Relaxed structures: P4bm Ba2TiSi2O8(100) on P63mc BeO(10-10)

1 cell of Ba2TiSi2O8(100) on 4 of BeO(10-10), with [001] along [1-210]; the film is strained by +4.3% and +2.3% in the plane and −2.1% along its normal. The learned potential PET-MAD placed the film on the substrate, for up to three pairs of terminations. DFT then relaxed up to 6 Å on each side of the interface, with the rest of the substrate held and the rest of the film rigid, and the same atoms of each slab alone.

The interface (10 Ba, 56 Be, 96 O, 10 Si and 5 Ti atoms), relaxed in r2SCAN+rVV10:
177
Lattice="5.3774 0 0 0 8.7324 0 0 0 51.2" pbc="T T F"
O 2.688 2.743 6.722
O 5.376 2.743 6.722
O 2.688 7.109 6.722
O 5.376 7.109 6.722
Be 2.687 4.226 6.945
Be 5.376 4.226 6.945
Be 2.687 8.592 6.945
Be 5.376 8.592 6.945
O 1.342 0.538 7.422
O 4.031 0.538 7.422
Be 1.344 2.197 7.357
Be 4.032 2.197 7.357
O 1.342 4.905 7.422
O 4.031 4.905 7.422
Be 1.344 6.563 7.357
Be 4.032 6.563 7.357
O 1.343 2.722 9.015
O 4.032 2.722 9.015
Be 1.344 4.351 9.046
Be 4.033 4.351 9.046
O 1.343 7.088 9.015
O 4.032 7.088 9.015
Be 1.344 8.717 9.046
Be 4.033 8.717 9.046
O 0 0.537 9.773
O 2.689 0.537 9.773
Be 0 2.193 9.767
Be 2.688 2.193 9.767
O 0 4.903 9.773
O 2.689 4.903 9.773
Be 0 6.559 9.767
Be 2.688 6.559 9.767
Be 0 0 11.328
Be 2.689 0 11.328
O 0 2.716 11.328
O 2.689 2.716 11.328
Be 0 4.366 11.328
Be 2.689 4.366 11.328
O 0 7.082 11.328
O 2.689 7.082 11.328
O 1.344 0.533 12.104
O 4.033 0.533 12.104
Be 1.344 2.183 12.104
Be 4.033 2.183 12.104
O 1.344 4.899 12.104
O 4.033 4.899 12.104
Be 1.344 6.549 12.104
Be 4.033 6.549 12.104
Be 1.344 0 13.656
Be 4.033 0 13.656
O 1.344 2.716 13.656
O 4.033 2.716 13.656
Be 1.344 4.366 13.656
Be 4.033 4.366 13.656
O 1.344 7.082 13.656
O 4.033 7.082 13.656
O 0 0.533 14.432
O 2.689 0.533 14.432
Be 0 2.183 14.432
Be 2.689 2.183 14.432
O 0 4.899 14.432
O 2.689 4.899 14.432
Be 0 6.549 14.432
Be 2.689 6.549 14.432
Be 0 0 15.985
Be 2.689 0 15.985
O 0 2.716 15.985
O 2.689 2.716 15.985
Be 0 4.366 15.985
Be 2.689 4.366 15.985
O 0 7.082 15.985
O 2.689 7.082 15.985
O 1.344 0.533 16.761
O 4.033 0.533 16.761
Be 1.344 2.183 16.761
Be 4.033 2.183 16.761
O 1.344 4.899 16.761
O 4.033 4.899 16.761
Be 1.344 6.549 16.761
Be 4.033 6.549 16.761
Be 1.344 0.023 18.324
Be 4.033 0.025 18.321
O 1.344 2.722 18.323
O 4.028 2.717 18.325
Be 1.339 4.361 18.325
Be 4.04 4.355 18.325
O 1.347 7.08 18.309
O 4.034 7.081 18.307
Be 0.001 6.533 19.025
Be 2.692 6.54 19.024
O 2.69 0.537 19.066
O 5.376 0.535 19.061
Be 0.01 2.173 19.092
Be 2.671 2.17 19.099
O 0.001 4.901 19.102
O 2.692 4.9 19.092
O 2.699 7.073 20.639
O 5.377 7.069 20.635
Be 0.011 0.026 20.703
Be 2.679 0.03 20.716
O 2.686 2.723 20.716
O 5.359 2.716 20.666
Be 2.684 4.355 20.687
Be 0.014 4.339 20.767
Be 1.348 6.437 21.098
Be 4.04 6.423 21.092
Be 4.031 2.023 21.169
O 1.341 0.5 21.336
O 4.038 0.533 21.348
O 4.029 4.943 21.444
O 1.367 4.959 21.422
Be 1.309 2.05 21.515
O 1.161 2.542 23.014
Ba 2.868 4.328 23.845
Si 0.324 1.942 24.237
O 4.123 2.146 24.257
O 0.772 0.399 24.629
O 0.937 2.946 25.5
O 0.93 5.673 25.592
Ti 0.359 7.583 25.586
O 4.077 7.548 25.88
Si 0.347 4.275 26.332
O 4.127 4.277 26.383
Ba 3.071 1.587 26.67
O 1.115 8.245 27.148
O 1.085 4.127 27.781
Ba 3.067 6.047 28.103
Si 0.444 0.087 28.544
O 4.234 0.104 28.572
O 1.166 1.501 28.895
Ti 0.603 3.318 29.549
O 4.277 3.316 29.548
O 1.09 7.686 29.552
O 1.156 5.136 30.209
Si 0.482 6.562 30.623
O 4.258 6.572 30.615
Ba 3.067 0.462 31.017
O 1.215 2.651 31.274
O 1.216 7.018 32.007
Ba 3.066 4.828 32.265
Si 0.481 2.198 32.66
O 4.258 2.206 32.667
O 1.156 0.773 33.074
O 1.088 3.322 33.73
Ti 0.604 7.687 33.732
O 4.278 7.684 33.732
O 1.167 5.87 34.389
Si 0.484 4.447 34.801
O 4.261 4.441 34.794
Ba 3.067 1.816 35.199
O 1.216 8.355 35.455
O 1.216 3.987 36.185
Ba 3.069 6.181 36.443
Si 0.484 0.078 36.839
O 4.261 0.073 36.848
O 1.166 1.501 37.253
Ti 0.603 3.318 37.908
O 4.277 3.316 37.906
O 1.09 7.686 37.91
O 1.156 5.136 38.568
O 4.244 6.55 38.871
Si 0.451 6.558 38.926
Ba 3.077 0.572 39.415
O 1.089 2.511 39.674
O 1.139 7.095 40.325
Ba 3.083 4.963 40.639
O 4.15 2.341 41.105
Si 0.372 2.357 41.145
O 4.123 7.819 41.59
O 0.978 0.963 41.875
O 0.946 3.723 41.935
Ti 0.394 7.77 41.9
O 0.803 6.248 42.928
O 4.066 4.642 43.018
Si 0.276 4.697 43.23
Ba 2.872 2.633 43.717
O 0.878 3.925 44.483

The strained slab of P4bm Ba2TiSi2O8(100) alone (10 Ba, 40 O, 10 Si and 5 Ti atoms), relaxed in r2SCAN+rVV10:
65
Lattice="5.3774 0 0 0 8.7324 0 0 0 34.56" pbc="T T F"
O 0.877 2.698 6.536
Ba 2.835 4.021 7.312
Si 0.255 1.936 7.787
O 4.044 2.001 7.992
O 0.775 0.379 8.077
O 0.927 2.903 9.081
O 0.971 5.658 9.132
Ti 0.398 7.591 9.11
O 4.13 7.542 9.436
Si 0.36 4.273 9.867
O 4.136 4.292 9.901
Ba 3.078 1.694 10.388
O 1.134 8.272 10.684
O 1.081 4.117 11.332
Ba 3.066 6.077 11.604
Si 0.446 0.075 12.084
O 4.237 0.084 12.135
O 1.157 1.495 12.444
Ti 0.594 3.312 13.099
O 4.268 3.31 13.097
O 1.081 7.679 13.101
O 1.147 5.13 13.759
Si 0.473 6.555 14.172
O 4.249 6.565 14.165
Ba 3.058 0.455 14.566
O 1.206 2.645 14.824
O 1.207 7.012 15.557
Ba 3.057 4.822 15.814
Si 0.472 2.191 16.209
O 4.249 2.2 16.217
O 1.147 0.766 16.623
O 1.079 3.316 17.279
Ti 0.595 7.68 17.281
O 4.269 7.678 17.281
O 1.158 5.863 17.939
O 4.252 4.434 18.343
Si 0.475 4.441 18.351
Ba 3.058 1.81 18.748
O 1.207 8.349 19.004
O 1.207 3.98 19.735
Ba 3.06 6.174 19.993
Si 0.475 0.072 20.389
O 4.252 0.066 20.397
O 1.157 1.495 20.803
Ti 0.594 3.312 21.457
O 4.268 3.31 21.456
O 1.081 7.679 21.46
O 1.147 5.13 22.117
O 4.235 6.543 22.421
Si 0.442 6.551 22.475
Ba 3.068 0.566 22.964
O 1.08 2.504 23.224
O 1.13 7.088 23.874
Ba 3.074 4.957 24.188
O 4.141 2.334 24.655
Si 0.363 2.35 24.694
O 4.114 7.812 25.14
O 0.969 0.956 25.425
Ti 0.385 7.763 25.449
O 0.937 3.716 25.484
O 0.794 6.242 26.478
O 4.058 4.636 26.567
Si 0.268 4.69 26.779
Ba 2.863 2.627 27.266
O 0.869 3.919 28.033
